Relaxed structures: In0.5625Al0.0625Ga0.375As/In0.5Al0.5As on InP(001)

Each layer is strained to the substrate's lattice, and an alloy is one quasirandom cell.

A superlattice of the two layers (Al14As48Ga7In27), relaxed in r2SCAN:
96
Lattice="8.3226 0 0 0 8.3226 0 0 0 35.2698" pbc="T T T"
Al 4.198 4.162 0.728
In 8.287 4.168 0.696
In 8.282 8.319 0.742
In 4.198 8.319 0.751
As 2.172 4.184 2.096
As 6.153 4.079 2.216
As 2.075 8.299 2.263
As 6.243 0.09 2.382
In 2.092 2.139 3.721
Ga 6.231 2.144 3.733
In 2.093 6.178 3.771
In 6.23 6.188 3.776
As 4.265 2.18 5.201
As 8.22 2.188 5.183
As 0.001 6.135 5.327
As 4.16 6.14 5.349
In 4.198 0.041 6.712
In 8.283 0.04 6.716
Ga 4.197 4.116 6.714
Ga 8.287 4.118 6.707
As 2.081 4.053 8.027
As 6.242 4.152 8.137
As 2.089 0.104 8.219
As 6.229 8.318 8.327
Ga 2.095 2.135 9.559
Ga 6.23 2.125 9.576
In 2.103 6.186 9.58
Ga 6.231 6.187 9.592
As 0.003 2.11 10.881
As 4.161 2.194 10.952
As 8.221 6.227 11.002
As 4.274 6.134 11.077
In 4.196 0.046 12.476
In 8.281 0.052 12.488
Al 4.197 4.12 12.481
In 8.286 4.123 12.525
As 2.199 4.144 13.889
As 2.081 0.013 13.995
As 6.121 4.04 14.007
As 6.234 0.124 14.111
In 2.118 2.115 15.536
Ga 6.197 2.118 15.541
In 2.122 6.206 15.483
In 6.202 6.213 15.481
As 8.215 2.191 16.951
As 8.322 6.132 16.988
As 4.266 2.081 17.074
As 4.163 6.245 17.11
In 8.284 0.005 18.419
Al 4.193 4.163 18.421
Al 8.286 4.16 18.415
Al 4.196 8.319 18.436
As 2.078 4.137 19.699
As 2.186 0.022 19.814
As 6.238 4.252 19.816
As 6.13 8.234 19.931
In 2.117 6.204 21.313
Al 6.21 6.206 21.319
In 2.121 2.119 21.357
In 6.206 2.117 21.355
As 8.217 6.238 22.716
As 4.274 6.127 22.832
As 0.002 2.077 22.859
As 4.164 2.186 22.978
Al 4.194 4.199 24.355
In 8.284 4.201 24.355
In 4.196 8.279 24.354
In 8.282 8.276 24.355
As 2.185 4.278 25.759
As 6.129 4.166 25.874
As 2.078 8.215 25.874
As 6.239 0 25.989
In 2.116 2.118 27.265
Al 6.21 2.115 27.273
Al 2.112 6.21 27.258
Al 6.211 6.212 27.264
As 0 6.127 28.552
As 8.216 2.188 28.674
As 4.163 6.239 28.661
As 4.274 2.082 28.783
Al 4.191 4.199 30.07
Al 8.29 4.2 30.067
Al 4.193 8.283 30.069
In 8.286 8.279 30.069
As 2.081 4.18 31.351
As 6.238 4.288 31.463
As 2.19 8.308 31.456
As 6.124 8.203 31.569
In 6.206 2.113 32.946
In 2.125 2.115 32.951
In 2.122 6.211 33.009
Al 6.207 6.213 33.001
As 0.002 2.068 34.44
As 8.215 6.255 34.399
As 4.281 6.136 34.532
As 4.167 2.184 34.572
